Relaxed surfaces of InGaSc6 (Fm-3m)

Miller indices refer to the conventional cell with roughly a = 8.8 Å. A slab's termination, or an adsorbate's site, needn't be the most stable one. Unless it was free, the lattice is the bulk crystal's, which may come from another functional.

A (100) slab (3 Ga, 3 In and 18 Sc atoms, net moment 11.1 μB), relaxed in r2SCAN with the first 8 atoms held:
24
Lattice="6.3093 0 0 0 6.3093 0 0 0 26.0534" pbc="T T F"
Sc 1.577 1.577 11.911
Sc 4.732 1.577 11.911
Sc 1.577 4.732 11.911
Sc 4.732 4.732 11.911
Ga 0 0 14.142
Sc 3.155 0 14.142
Sc 0 3.155 14.142
In 3.155 3.155 14.142
Sc 1.598 1.598 7.515
Sc 4.711 1.598 7.515
Sc 1.598 4.711 7.515
Sc 4.711 4.711 7.515
In 0 0 9.643
Sc 3.155 0 9.646
Sc 0 3.155 9.646
Ga 3.155 3.155 9.605
Sc 1.579 1.579 16.422
Sc 4.73 1.579 16.422
Sc 1.579 4.73 16.422
Sc 4.73 4.73 16.422
Ga 3.155 3.155 18.252
In 0 0 18.564
Sc 3.155 0 18.728
Sc 0 3.155 18.728

A (111) slab (2 Ga, 2 In and 12 Sc atoms, net moment 5.8 μB), relaxed in r2SCAN with the first 8 atoms held:
16
Lattice="6.3093 0 0 -3.1547 5.464 0 0 0 22.6273" pbc="T T F"
In 0 0 10.026
Sc 3.155 0 10.026
Sc -1.577 2.732 10.026
Sc 1.577 2.732 10.026
Sc 0 1.821 12.602
Ga 3.155 1.821 12.602
Sc -1.577 4.553 12.602
Sc 1.577 4.553 12.602
Sc 1.55 0.895 7.444
Sc 4.759 0.895 7.444
Sc 3.155 3.674 7.444
Ga 0 3.643 7.695
Sc 1.596 0.922 15.111
Sc 4.713 0.922 15.111
Sc 3.155 3.621 15.111
In 0 3.643 15.188

A (110) slab (4 Ga, 4 In and 24 Sc atoms, net moment 15.1 μB), relaxed in r2SCAN:
32
Lattice="6.3093 0 0 0 8.9227 0 0 0 27.5186" pbc="T T F"
Sc 5.522 2.565 7.771
Sc 5.522 6.358 7.771
Sc 3.125 0 8.94
Sc 3.087 4.461 8.904
In 6.21 0 9.041
Ga 6.195 4.461 9.504
Sc 1.442 2.221 10.502
Sc 1.442 6.701 10.502
Sc 4.559 2.223 10.657
Sc 4.559 6.699 10.657
Ga 3.013 0 12.084
In 3.024 4.461 12.134
Sc 6.193 0 12.223
Sc 6.211 4.461 12.339
Sc 1.49 2.2 13.693
Sc 1.49 6.723 13.693
Sc 4.644 2.261 13.825
Sc 4.644 6.661 13.825
Sc 3.056 0 15.18
Sc 3.038 4.461 15.295
In 6.179 0 15.385
Ga 6.168 4.461 15.435
Sc 1.404 2.238 16.862
Sc 1.404 6.685 16.862
Sc 4.597 2.24 17.017
Sc 4.597 6.683 17.017
Ga 3.04 0 18.015
In 3.055 4.461 18.478
Sc 6.242 0 18.614
Sc 6.28 4.461 18.578
Sc 2.368 1.896 19.747
Sc 2.368 7.026 19.747

A (311) slab (4 Ga, 4 In and 24 Sc atoms, net moment 13.5 μB), relaxed in r2SCAN with the first 12 atoms held:
32
Lattice="6.3093 0 0 -3.1547 10.4628 0 0 0 25.6612" pbc="T T F"
Sc 1.577 3.329 11.485
Sc 4.732 3.329 11.485
Sc 0 8.56 11.485
Ga 3.155 8.56 11.485
Sc 0 0.951 12.831
In 3.155 0.951 12.831
Sc -1.577 6.183 12.831
Sc 1.577 6.183 12.831
Ga 0 3.805 14.176
Sc 3.155 3.805 14.176
Sc -1.577 9.036 14.176
Sc 1.577 9.036 14.176
Sc 3.155 0.407 7.509
In 0 0.038 7.597
Sc 0 2.931 8.696
Sc -1.581 8.173 8.826
Sc 1.581 8.173 8.826
Ga 3.155 2.728 9.157
Sc 3.155 5.558 9.928
In 0 5.728 10.091
Sc 1.564 0.484 10.163
Sc 4.745 0.484 10.163
Sc 1.587 1.441 15.51
Sc 4.723 1.441 15.51
Sc 0 6.58 15.462
In 3.155 6.666 15.5
Ga 0 9.396 16.679
Sc 1.547 4.324 16.824
Sc 4.762 4.324 16.824
Sc 3.155 9.614 16.932
Sc -1.56 7.293 18.009
Sc 1.56 7.293 18.009
